Relaxed crystal structures

RbGdSiS4 (P21), relaxed in r2SCAN+rVV10:
{"group": "P2_1", "cell": {"a": 6.388, "b": 6.627, "c": 8.87, "beta": 108.49}, "sites": [["Rb", "2a", 0.2713, 0.26, 0.0649], ["Gd", "2a", 0.2302, 0.2819, 0.5486], ["Si", "2a", 0.2134, 0.7468, 0.3255], ["S", "2a", 0.4156, 0.6976, 0.5637], ["S", "2a", 0.4071, 0.7501, 0.1737], ["S", "2a", -0.026, 0.5124, 0.2815], ["S", "2a", 0.0162, 0.0117, 0.2987]]}

RbGd2CuS4 (Cmcm), relaxed in r2SCAN+rVV10:
{"group": "Cmcm", "cell": {"a": 3.989, "b": 13.745, "c": 13.749}, "sites": [["Rb", "4c", 0, 0.1063, 0.25], ["Gd", "8f", 0, 0.3656, 0.0614], ["Cu", "4c", 0, 0.8344, 0.25], ["S", "8f", 0, 0.2611, 0.6109], ["S", "4c", 0, 0.4243, 0.25], ["S", "4a", 0, 0, 0]]}

RbGdTeS (Pmmn), relaxed in r2SCAN+rVV10:
{"group": "Pmmn", "origin": 1, "cell": {"a": 4.324, "b": 5.541, "c": 11.178}, "sites": [["Rb", "2b", 0, 0.5, 0.3728], ["Gd", "2a", 0, 0, 0.0955], ["S", "2b", 0, 0.5, 0.0626], ["Te", "2b", 0, 0.5, 0.705]]}

RbGd2CuSe4 (Cmcm), relaxed in r2SCAN+rVV10:
{"group": "Cmcm", "cell": {"a": 4.139, "b": 14.248, "c": 14.343}, "sites": [["Rb", "4c", 0, 0.1089, 0.25], ["Gd", "8f", 0, 0.3655, 0.0627], ["Cu", "4c", 0, 0.8371, 0.25], ["Se", "8f", 0, 0.2633, 0.6117], ["Se", "4c", 0, 0.4292, 0.25], ["Se", "4a", 0, 0, 0]]}

RbGd2GaS5 (I4/mcm), relaxed in r2SCAN+rVV10:
{"group": "I4/mcm", "cell": {"a": 7.79, "c": 13.44}, "sites": [["Rb", "4a", 0, 0, 0.25], ["Gd", "8h", 0.163, 0.663, 0], ["Ga", "4b", 0, 0.5, 0.25], ["S", "4c", 0, 0, 0], ["S", "16l", 0.1435, 0.6435, 0.6309]]}

RbGdTeS (Pmmn), relaxed in HSE06:
{"group": "Pmmn", "origin": 1, "cell": {"a": 4.365, "b": 5.558, "c": 11.308}, "sites": [["Rb", "2b", 0, 0.5, 0.3715], ["Gd", "2a", 0, 0, 0.0957], ["S", "2b", 0, 0.5, 0.0599], ["Te", "2b", 0, 0.5, 0.707]]}

RbLiGd2S4 (Cmcm), relaxed in r2SCAN+rVV10:
{"group": "Cmcm", "cell": {"a": 4.064, "b": 13.608, "c": 13.998}, "sites": [["Rb", "4c", 0, 0.1065, 0.25], ["Gd", "8f", 0, 0.366, 0.0604], ["Li", "4c", 0, 0.1694, 0.75], ["S", "8f", 0, 0.261, 0.607], ["S", "4c", 0, 0.4196, 0.25], ["S", "4a", 0, 0, 0]]}
